Relaxed structures: amorphous Ti37Si36Zr27

A learned potential made each cell by melting and quenching, and DFT then relaxed it at 0 K.

A cell of the glass, with its volume free (36 Si, 37 Ti and 27 Zr atoms), relaxed in r2SCAN:
100
Lattice="12.028 0 0 0 12.028 0 0 0 12.028" pbc="T T T"
Ti 4.965 5.517 0.349
Si 4.15 3.096 0.542
Si 2.516 4.962 0.539
Zr 10.53 7.519 0.597
Ti 10.374 10.556 0.814
Si 2.278 0.076 0.976
Ti 6.126 0.559 1.03
Zr 2.064 7.535 0.983
Ti 1.496 2.59 1.134
Si 10.987 4.373 1.45
Si 11.734 0.561 1.676
Ti 6.366 3.028 1.817
Zr 4.133 10.454 1.891
Ti 8.839 0.8 2.009
Si 8.09 7.378 2.019
Zr 0.817 10 1.968
Zr 7.655 10.111 2.069
Si 8.916 3.428 2.239
Ti 3.946 1.57 2.532
Zr 5.236 7.674 2.521
Ti 0.973 5.179 2.679
Ti 3.749 4.587 2.757
Si 11.962 7.497 2.85
Ti 6.817 5.298 2.892
Ti 1.608 0.424 3.472
Zr 9.722 5.794 3.493
Zr 11.196 2.531 3.615
Si 1.934 2.895 3.712
Ti 9.869 8.868 3.715
Ti 6.323 0.667 3.868
Ti 2.332 7.472 3.889
Ti 11.014 11.445 3.93
Si 5.788 10.108 4.096
Si 5.473 3.263 4.198
Si 3.863 11.716 4.349
Si 8.951 0.802 4.437
Ti 7.201 7.967 4.477
Si 0.306 9.26 4.525
Zr 8.157 3.241 4.734
Ti 5.108 5.751 5.068
Ti 8.188 10.614 5.316
Zr 2.1 4.944 5.443
Zr 11.573 6.548 5.423
Ti 3.668 2.034 5.535
Si 7.744 5.775 5.505
Ti 1.833 10.886 5.861
Ti 0.978 1.586 6.045
Zr 4.317 8.298 5.957
Si 11.564 3.706 6.22
Si 7.19 1.169 6.531
Ti 1.424 8.101 6.492
Ti 10.939 10.008 6.521
Ti 8.998 8.033 6.582
Zr 5.139 11.341 6.6
Zr 10.075 1.297 6.681
Si 6.729 9.146 6.928
Zr 6.364 3.92 7.155
Zr 9.455 4.914 7.29
Si 2.465 3.175 7.647
Ti 3.798 5.56 7.638
Ti 6.671 6.707 7.692
Si 11.184 7.8 7.866
Si 3.166 10.063 7.861
Si 0.114 11.861 7.947
Zr 0.725 5.49 8.269
Si 2.868 7.8 8.428
Zr 5.005 1.9 8.475
Zr 7.68 11.259 8.469
Ti 2.467 0.586 8.582
Ti 11.802 2.433 8.685
Ti 0.907 9.518 8.843
Ti 5.188 8.616 9.063
Zr 8.325 2.332 9.177
Si 7.825 8.642 9.156
Si 10.176 0.377 9.334
Si 4.772 11.352 9.283
Si 7.688 5.004 9.423
Ti 10.333 9.652 9.637
Si 10.233 4.222 9.73
Si 5.203 5.681 9.704
Ti 9.574 6.773 9.726
Ti 3.235 3.919 10.173
Si 0.028 7.362 10.28
Si 6.436 0.769 10.484
Ti 2.717 6.591 10.523
Si 1.361 2.286 10.61
Ti 6.046 3.403 10.82
Zr 2.921 10.029 10.872
Zr 0.383 11.906 10.893
Ti 3.811 0.943 11.171
Zr 0.252 4.889 11.25
Zr 6.98 7.112 11.344
Zr 6.097 10.189 11.319
Ti 8.689 11.809 11.339
Si 8.651 9.216 11.549
Si 0.265 9.349 11.464
Zr 10.637 2.183 11.696
Si 4.484 8.081 11.878
Si 7.943 2.147 11.997
Zr 8.7 4.803 12.004

A cell of the glass, with its volume free (36 Si, 37 Ti and 27 Zr atoms), relaxed in r2SCAN:
100
Lattice="12.0526 0 0 0 12.0526 0 0 0 12.0526" pbc="T T T"
Ti 10.677 0.443 0.103
Si 3.399 6.623 0.05
Si 5.098 1.644 0.317
Si 2.631 2.679 0.253
Si 7.193 7.028 0.285
Si 11.333 9.352 0.349
Ti 7.864 0.854 0.621
Ti 1.938 8.89 0.557
Zr 9.935 6.844 0.733
Zr 5.049 8.776 0.712
Zr 3.147 11.758 0.994
Ti 2.24 4.801 1.406
Si 7.039 10.68 1.527
Zr 9.683 3.181 1.806
Ti 6.516 3.258 1.763
Ti 5.37 5.808 1.851
Ti 0.421 11.104 1.898
Si 11.799 5.002 1.986
Zr 0.635 2.231 2.145
Ti 5.578 0.54 2.442
Si 9.995 0.472 2.417
Ti 8.129 5.479 2.498
Ti 7.474 8.438 2.518
Ti 9.911 9.984 2.462
Ti 3.862 2.865 2.715
Ti 2.939 6.984 2.664
Zr 0.194 7.672 2.74
Si 7.845 1.603 3.018
Si 5.364 10.138 3.166
Si 9.56 7.507 3.323
Si 2.118 0.408 3.385
Si 5.211 7.781 3.417
Zr 2.706 9.651 3.403
Si 5.963 4.397 4.042
Ti 1.509 4.911 4.141
Si 11.27 3.031 4.248
Zr 7.535 11.365 4.238
Ti 10.449 5.45 4.396
Si 11.966 9.917 4.381
Ti 4.156 11.902 4.69
Ti 5.848 1.902 4.847
Zr 8.506 3.19 4.923
Zr 7.417 6.615 4.895
Zr 10.66 0.296 4.974
Ti 9.313 9.366 5.12
Ti 4.369 6.264 5.239
Zr 1.641 2.268 5.255
Si 3.889 3.71 5.284
Si 11.31 7.72 5.307
Zr 5.583 9.146 5.752
Zr 1.696 11.302 5.936
Zr 1.842 8.053 6.132
Si 0.323 5.767 6.364
Si 5.846 11.754 6.468
Si 8.773 5.05 6.612
Ti 11.161 3.527 6.737
Ti 6.053 4.026 6.849
Si 0.108 1.152 7.097
Si 7.891 8.552 7.052
Ti 8.243 11.098 7.059
Zr 4.106 1.655 7.284
Ti 7.312 1.703 7.341
Zr 2.926 5.175 7.406
Si 9.813 1.194 7.555
Zr 6.536 6.42 7.634
Zr 10.129 6.995 7.561
Si 4.161 7.703 7.712
Zr 11.072 10.683 7.662
Zr 3.781 10.522 8.114
Si 1.286 9.492 8.321
Si 1.618 0.05 8.544
Ti 1.531 2.822 8.523
Si 5.968 0.074 8.845
Zr 9.148 3.708 8.855
Ti 0.374 5.386 8.97
Si 9.017 9.44 9.048
Si 4.41 3.642 9.165
Zr 6.188 9.224 9.264
Ti 8.499 0.149 9.649
Ti 11.489 1.173 9.618
Si 6.707 4.56 9.567
Ti 8.135 7.06 9.938
Ti 2.628 7.825 9.857
Zr 11.387 8.291 9.928
Zr 3.463 1.076 10.245
Ti 5.106 6.386 10.182
Ti 6.544 2.125 10.259
Si 10.322 5.774 10.295
Si 10.586 10.825 10.34
Ti 2.493 4.801 10.483
Ti 1.089 10.702 10.668
Si 3.654 10.131 10.876
Si 9.291 2.29 11.117
Ti 5.869 11.484 11.341
Zr 11.786 3.631 11.439
Ti 4.863 4.072 11.709
Zr 8.477 9.589 11.707
Si 1.009 0.969 11.783
Ti 7.984 4.579 11.769
Ti 0.725 6.494 11.796

A cell of the glass, with its volume free (36 Si, 37 Ti and 27 Zr atoms), relaxed in r2SCAN:
100
Lattice="12.0472 0 0 0 12.0472 0 0 0 12.0472" pbc="T T T"
Zr 9.882 9.368 0.096
Si 7.399 4.207 0.242
Ti 0.479 10.061 0.245
Si 1.158 0.43 0.448
Zr 7.759 1.534 0.556
Ti 9.86 3.537 0.62
Si 3.139 3.894 0.59
Si 11.618 5.368 0.553
Si 2.231 8.194 0.597
Ti 5.555 11.876 0.596
Ti 9.212 6.336 0.741
Ti 10.612 0.723 0.82
Zr 0.692 2.964 0.976
Zr 3.192 10.76 1.113
Ti 6.385 6.263 1.236
Si 3.095 1.395 1.595
Ti 5.391 2.963 1.672
Si 11.593 7.511 1.715
Si 7.756 8.296 1.682
Ti 8.018 10.791 2.008
Si 4.279 5.339 2.149
Zr 1.699 5.861 2.189
Ti 4.29 7.969 2.301
Si 10.963 10.755 2.271
Si 6.575 0.896 2.825
Si 10.776 2.588 2.768
Si 5.487 10.453 2.775
Zr 8.079 3.689 2.855
Ti 0.763 0.673 3.113
Ti 9.803 8.529 3.091
Zr 1.343 9.433 3.084
Ti 10.697 5.207 3.21
Ti 3.244 3.27 3.332
Si 8.215 6.351 3.354
Zr 9.353 0.539 3.646
Si 0.749 3.508 3.709
Ti 3.96 0.412 3.801
Ti 6.708 8.472 4.022
Ti 5.759 5.33 4.127
Si 2.549 7.345 4.37
Ti 11.938 7.361 4.401
Si 8.558 10.101 4.591
Ti 11.229 10.35 4.797
Zr 4.052 9.663 4.911
Zr 5.845 2.451 4.996
Ti 6.594 11.575 4.987
Si 1.733 11.335 5.185
Ti 10.847 2.76 5.386
Ti 8.373 4.434 5.469
Ti 1.413 5.24 5.566
Zr 2.091 2.078 5.739
Si 8.383 1.681 5.799
Si 3.941 4.213 5.751
Si 6.855 6.773 5.89
Zr 9.332 7.888 5.927
Si 10.816 5.461 5.953
Zr 1.413 8.83 6.527
Zr 4.094 6.943 6.601
Ti 9.137 11.405 6.589
Si 4.808 11.609 6.81
Ti 11.936 0.323 6.944
Ti 6.639 9.478 6.915
Si 10.991 9.741 7.253
Si 7.33 2.951 7.372
Si 4.038 9.391 7.675
Zr 5.931 5.044 7.782
Ti 7.07 0.417 7.861
Zr 0.068 3.783 7.857
Ti 2.412 11.393 7.944
Zr 4.719 1.989 8.038
Ti 2.941 4.034 8.032
Ti 9.056 4.977 7.951
Si 1.735 6.261 8.005
Ti 9.703 2.008 8.065
Si 7.597 7.255 8.17
Zr 11.336 7.152 8.26
Si 1.901 1.772 8.369
Ti 8.966 9.318 8.788
Si 10.289 11.612 8.781
Si 3.802 5.999 9.293
Ti 5.4 7.866 9.418
Ti 0 9.925 9.57
Ti 7.698 3.122 9.826
Zr 2.473 8.447 9.777
Zr 4.876 10.908 9.764
Zr 0.06 1.001 10.125
Zr 10.486 4.524 10.232
Si 5.949 1.263 10.405
Ti 7.347 5.877 10.372
Si 9.575 7.189 10.355
Si 2.103 11.133 10.516
Zr 8.156 11.631 10.452
Zr 1.601 4.92 10.607
Si 9.692 1.837 10.702
Zr 5.101 4.024 10.722
Zr 3.189 1.584 10.856
Ti 0.032 7.47 11.183
Zr 7.243 8.712 11.191
Si 4.541 8.957 11.681
Ti 3.923 6.457 11.854

A cell of the glass, with its volume free (36 Si, 37 Ti and 27 Zr atoms), relaxed in r2SCAN:
100
Lattice="12.0143 0 0 0 12.0143 0 0 0 12.0143" pbc="T T T"
Si 9.165 6.832 0.027
Ti 11.545 5.717 0.172
Zr 11.829 11.79 0.229
Zr 2.136 7.835 0.252
Ti 7.835 1.296 0.573
Si 4.402 4.617 0.729
Ti 0.485 2.636 0.776
Si 9.695 9.442 0.802
Zr 8.926 4.275 0.861
Si 7.538 10.739 1.042
Si 5.077 12.001 1.055
Ti 2.752 10.635 1.198
Si 10.17 1.882 1.455
Ti 3.71 2.211 1.728
Ti 5.299 9.449 1.679
Ti 0.21 9.193 1.767
Zr 1.721 5.088 1.942
Ti 6.431 4.131 2.041
Ti 7.092 6.91 1.978
Si 1.688 0.769 2.1
Ti 4.17 6.76 2.202
Si 6.072 1.705 2.417
Zr 10.268 7.153 2.52
Zr 9.783 11.426 2.66
Ti 10.979 4.115 2.792
Ti 8.047 9.098 2.994
Si 3.952 4.304 3.054
Si 2.815 8.926 3.124
Ti 8.403 2.388 3.347
Ti 6.848 11.566 3.409
Ti 11.706 1.476 3.587
Ti 0.984 10.829 3.631
Zr 3.902 11.782 3.608
Si 5.806 5.712 3.989
Ti 2.282 2.553 4.125
Ti 8.355 4.959 4.099
Ti 0.698 7.462 4.222
Si 10.965 9.466 4.22
Zr 5.356 8.438 4.417
Si 0.771 4.593 4.636
Zr 5.492 3.002 4.696
Si 9.436 0.795 4.918
Si 10.705 5.756 4.869
Zr 3.219 5.879 5.037
Si 7.713 7.289 4.951
Si 1.593 0.365 5.577
Zr 10.449 3.229 5.595
Zr 8.396 10.417 5.561
Si 6.872 0.938 5.819
Zr 2.796 9.84 5.845
Si 5.561 10.756 5.773
Ti 10.025 7.936 5.882
Ti 11.224 11.616 6.028
Si 7.783 3.527 6.253
Zr 3.997 0.855 6.613
Si 3.61 3.594 6.591
Si 1.808 7.497 6.593
Zr 6.026 5.612 6.762
Ti 0.095 9.289 6.756
Si 4.191 7.675 7.016
Ti 9.102 5.832 7.091
Ti 6.778 8.531 7.066
Zr 0.203 5.545 7.199
Zr 0.553 2.129 7.466
Zr 9.118 1.35 7.648
Ti 5.959 2.458 7.918
Zr 6.827 11.56 8.091
Ti 2.969 5.615 8.174
Ti 4.516 10.019 8.166
Si 11.059 7.588 8.304
Zr 9.328 9.53 8.317
Si 10.516 3.787 8.354
Zr 1.827 11.452 8.543
Ti 2.335 8.415 8.935
Si 11.086 11.934 8.943
Si 7.645 6.948 9.045
Zr 3.027 2.748 9.127
Zr 7.856 4.077 9.162
Si 4.412 0.443 9.292
Si 5.153 4.643 9.344
Ti 5.046 7.346 9.414
Si 6.694 9.354 9.449
Si 7.63 1.471 9.937
Ti 10.107 5.845 9.885
Si 0.799 6.556 9.953
Ti 0.632 4.077 10.142
Si 0.799 1.49 10.24
Zr 10.242 2.272 10.649
Zr 11.25 8.704 10.786
Zr 8.999 11.259 10.758
Ti 3.234 5.718 10.86
Ti 4.202 9.847 10.854
Ti 6.25 11.497 10.921
Si 1.652 10.157 10.984
Zr 5.419 2.556 11.241
Ti 6.615 5.666 11.426
Ti 2.893 0.623 11.493
Ti 7.39 8.569 11.634
Si 2.666 3.312 11.714
Si 5.001 7.575 11.974

A cell of the glass, with its volume free (36 Si, 37 Ti and 27 Zr atoms), relaxed in r2SCAN:
100
Lattice="12.0305 0 0 0 12.0305 0 0 0 12.0305" pbc="T T T"
Si 5.572 3.493 0.204
Ti 7.308 5.644 0.206
Zr 0.693 11.552 0.432
Zr 1.158 7.735 0.46
Si 4.197 8.334 0.503
Ti 5.962 10.405 0.548
Ti 4.559 5.849 0.556
Zr 10.623 2.562 0.968
Ti 5.448 1.143 1.109
Si 2.059 4.911 1.167
Ti 8.642 10.247 1.339
Ti 1.496 2.349 1.57
Si 9.096 4.711 1.662
Ti 6.331 7.773 1.728
Si 11.299 9.58 1.751
Ti 11.617 5.175 1.89
Ti 9.828 7.465 1.956
Si 10.655 11.955 2.079
Si 1.996 9.711 2.29
Zr 8.24 0.971 2.42
Zr 3.904 3.456 2.491
Ti 6.934 3.624 2.618
Si 4.467 9.57 2.618
Zr 3.147 7.041 2.79
Zr 3.332 0.088 2.91
Si 5.465 5.711 3.336
Si 11.937 2.671 3.426
Si 7.925 8.571 3.433
Si 5.687 1.445 3.559
Zr 0.342 7.95 3.663
Ti 8.222 6.045 3.796
Ti 9.79 10.197 3.787
Ti 0.544 11.39 3.771
Ti 9.616 3.478 3.918
Zr 6.535 10.855 3.942
Ti 1.496 4.711 3.996
Si 11.043 5.58 4.456
Ti 5.555 8.037 4.538
Ti 10.372 0.903 4.669
Ti 1.897 1.832 4.741
Si 10.071 7.702 4.949
Zr 2.855 9.202 5.085
Ti 7.565 1.434 5.288
Zr 4.997 3.542 5.269
Si 7.665 3.96 5.329
Ti 3.563 6.168 5.517
Ti 6.451 6.009 5.845
Ti 10.979 10.046 5.827
Si 2.221 11.617 5.843
Zr 4.654 0.722 6.005
Si 8.721 11.212 5.982
Si 5.193 10.098 6.135
Zr 11.817 3.427 6.157
Si 2.493 3.663 6.297
Zr 7.957 8.567 6.255
Ti 0.432 6.622 6.368
Si 0.186 0.587 6.52
Si 9.34 2.754 6.523
Zr 9.447 5.494 6.953
Si 2.4 7.739 7.439
Si 10.51 7.992 7.456
Si 4.958 5.028 7.552
Zr 5.037 7.901 7.636
Zr 0.687 9.785 7.568
Ti 9.931 0.658 7.713
Zr 6.762 11.484 7.817
Zr 7.03 3.108 7.96
Si 7.083 6.255 8.32
Zr 3.335 10.906 8.347
Zr 3.994 2.595 8.434
Zr 2.419 5.232 8.415
Ti 1.139 2.355 8.478
Si 11.8 4.791 8.533
Ti 9.633 10.147 8.484
Si 7.258 8.99 8.747
Ti 0.124 11.853 9.402
Zr 10.225 2.875 9.508
Zr 0.242 7.269 9.529
Ti 9.057 7.495 9.61
Si 8.149 0.995 9.658
Si 8.258 4.873 9.843
Si 5.386 10.076 9.939
Zr 3.33 8.078 10.025
Si 2.536 0.869 10.11
Ti 5.335 4.921 10.068
Zr 5.429 0.944 10.337
Si 1.213 9.718 10.385
Ti 8.039 10.349 10.621
Ti 6.148 7.68 10.796
Si 0.351 1.855 11.02
Si 2.621 5.728 10.958
Ti 0.478 4.384 11.087
Ti 10.644 9.326 11.176
Ti 10.097 0.231 11.276
Ti 3.117 3.14 11.348
Ti 10.154 5.745 11.514
Ti 7.987 2.955 11.625
Zr 3.336 10.836 11.899
Si 7.586 0.375 11.991
Si 8.387 8.084 11.994

A cell of the glass, with its volume free (36 Si, 37 Ti and 27 Zr atoms), relaxed in r2SCAN:
100
Lattice="12.0092 0 0 0 12.0092 0 0 0 12.0092" pbc="T T T"
Ti 1.067 0.776 0.062
Ti 8.76 4.829 0.205
Si 6.975 9.951 0.357
Zr 2.911 5.562 0.615
Ti 10.679 2.561 0.679
Ti 6.643 2.442 0.91
Si 10.91 11.966 0.963
Ti 8.435 0.468 1.126
Si 2.621 8.217 1.219
Zr 10.598 7.44 1.4
Ti 0.532 10.006 1.477
Ti 4.455 10.066 1.625
Si 5.9 0.255 1.727
Zr 5.732 7.68 1.735
Si 8.295 8.48 1.838
Si 2.59 11.712 1.802
Ti 3.449 2.285 1.9
Si 10.794 4.874 2.043
Ti 0.94 3.489 2.05
Zr 5.714 4.679 2.085
Si 8.605 3.23 2.427
Ti 8.42 5.9 2.595
Ti 1.038 6.531 2.6
Si 10.162 1.116 2.894
Ti 9.932 10.491 2.905
Ti 0.686 0.856 2.972
Ti 7.043 10.389 2.98
Si 2.888 4.573 3.155
Si 11.748 8.588 3.534
Ti 2.363 9.601 3.59
Si 5.428 2.422 3.697
Zr 3.548 7.003 3.919
Zr 7.75 1.002 3.96
Si 6.236 6.359 4.027
Si 0.21 10.753 4.133
Zr 4.347 11.893 4.071
Si 5.134 9.186 4.174
Zr 10.758 3.221 4.345
Ti 2.671 2.282 4.52
Zr 8.279 8.126 4.458
Zr 10.98 6.293 4.664
Zr 7.77 4.308 4.982
Si 8.702 10.704 5.127
Ti 10.75 0.368 5.344
Zr 4.601 4.556 5.255
Ti 1.495 4.791 5.42
Si 1.413 7.599 5.699
Zr 11.04 9.267 6.107
Ti 3.377 9.547 6.112
Ti 1.473 11.746 6.1
Si 8.905 2.026 6.222
Si 0.756 2.276 6.192
Zr 6.201 10.509 6.284
Zr 6.05 2.041 6.43
Zr 6.244 7.166 6.503
Si 3.925 0.309 6.765
Si 10.986 4.581 6.847
Ti 9.194 6.551 6.795
Ti 3.153 2.908 7.082
Si 8.431 9.05 7.079
Zr 3.213 6.378 7.447
Ti 8.863 11.682 7.476
Si 7.511 4.664 7.705
Ti 10.867 1.866 7.805
Si 5.139 4.373 7.928
Si 11.488 11.3 7.889
Si 4.682 8.631 8.128
Ti 11.687 6.767 8.16
Si 6.433 0.106 8.43
Zr 1.56 9.236 8.538
Zr 1.091 4.074 8.553
Ti 7.996 2.106 8.676
Ti 10.315 9.185 9.023
Ti 4.115 10.948 8.973
Zr 1.595 0.711 9.074
Si 8.567 7.251 9.1
Ti 6.118 6.485 9.17
Zr 4.593 1.958 9.357
Zr 9.768 4.351 9.435
Zr 7.055 9.604 9.452
Si 1.8 6.54 9.752
Ti 3.763 4.874 9.962
Zr 10.078 0.416 10.24
Ti 6.661 3.955 10.215
Si 11.816 2.497 10.286
Si 0.104 10.603 10.623
Zr 3.989 8.007 10.7
Si 10.325 7.004 10.757
Ti 6.827 0.355 10.92
Si 8.529 2.422 11.164
Si 5.025 10.493 11.194
Ti 0.629 8.16 11.317
Ti 2.122 2.982 11.389
Ti 2.506 10.343 11.395
Zr 0.058 5.067 11.503
Ti 7.785 7.367 11.534
Si 5.527 5.917 11.591
Ti 3.982 0.691 11.844
Si 4.583 3.362 11.819
Zr 9.668 9.851 11.852
